Relaxed structures: Sr2SnI6

In Sr2SnI6, every Sr atom was replaced by Ca, Ba or Pb. Each began in the structure of Sr2SnI6, and the atoms and the lattice relaxed within its symmetry.

Sr2SnI6 (R-3m), relaxed in r2SCAN+rVV10 (VASP):
{"group": "R-3m", "cell": {"a": 4.665, "c": 63.015}, "sites": [["I", "6c", 0, 0, 0.0809], ["I", "6c", 0, 0, 0.1935], ["I", "6c", 0, 0, 0.3054], ["Sn", "3a", 0, 0, 0], ["Sr", "6c", 0, 0, 0.4437]]}

Ca2SnI6 (R-3m), relaxed in rev-vdW-DF2 (VASP):
{"group": "R-3m", "cell": {"a": 4.468, "c": 62.978}, "sites": [["Ca", "6c", 0, 0, 0.4449], ["I", "6c", 0, 0, 0.0833], ["I", "6c", 0, 0, 0.1936], ["I", "6c", 0, 0, 0.3033], ["Sn", "3a", 0, 0, 0]]}

Ba2SnI6 (R-3m), unstable to distortion according to a learned potential, relaxed in rev-vdW-DF2 (VASP):
{"group": "R-3m", "cell": {"a": 4.881, "c": 62.058}, "sites": [["Ba", "6c", 0, 0, 0.4426], ["I", "6c", 0, 0, 0.0782], ["I", "6c", 0, 0, 0.193], ["I", "6c", 0, 0, 0.3067], ["Sn", "3a", 0, 0, 0]]}

Pb2SnI6 (R-3m), relaxed in rev-vdW-DF2 (VASP):
{"group": "R-3m", "cell": {"a": 4.54, "c": 63.32}, "sites": [["I", "6c", 0, 0, 0.0806], ["I", "6c", 0, 0, 0.1922], ["I", "6c", 0, 0, 0.3041], ["Pb", "6c", 0, 0, 0.4442], ["Sn", "3a", 0, 0, 0]]}

Ba2SnI6 (R-3m), held on the lattice of Sr2SnI6, relaxed in r2SCAN+rVV10 (VASP):
{"group": "R-3m", "cell": {"a": 4.666, "c": 62.984}, "sites": [["Ba", "6c", 0, 0, 0.4427], ["I", "6c", 0, 0, 0.077], ["I", "6c", 0, 0, 0.1917], ["I", "6c", 0, 0, 0.3059], ["Sn", "3a", 0, 0, 0]]}

Ba2SnI6 (started in R-3m), held on the lattice of Sr2SnI6, relaxed in rev-vdW-DF2 (VASP):
{"group": "C2/m", "cell": {"a": 8.064, "b": 4.655, "c": 21.076, "beta": 97.33}, "sites": [["Ba", "4i", 0.0571, 0.5, 0.6717], ["I", "4i", 0.0771, 0, 0.231], ["I", "4i", 0.1914, 0, 0.5743], ["I", "4i", 0.1947, 0.5, 0.0841], ["Sn", "2a", 0, 0, 0]]}
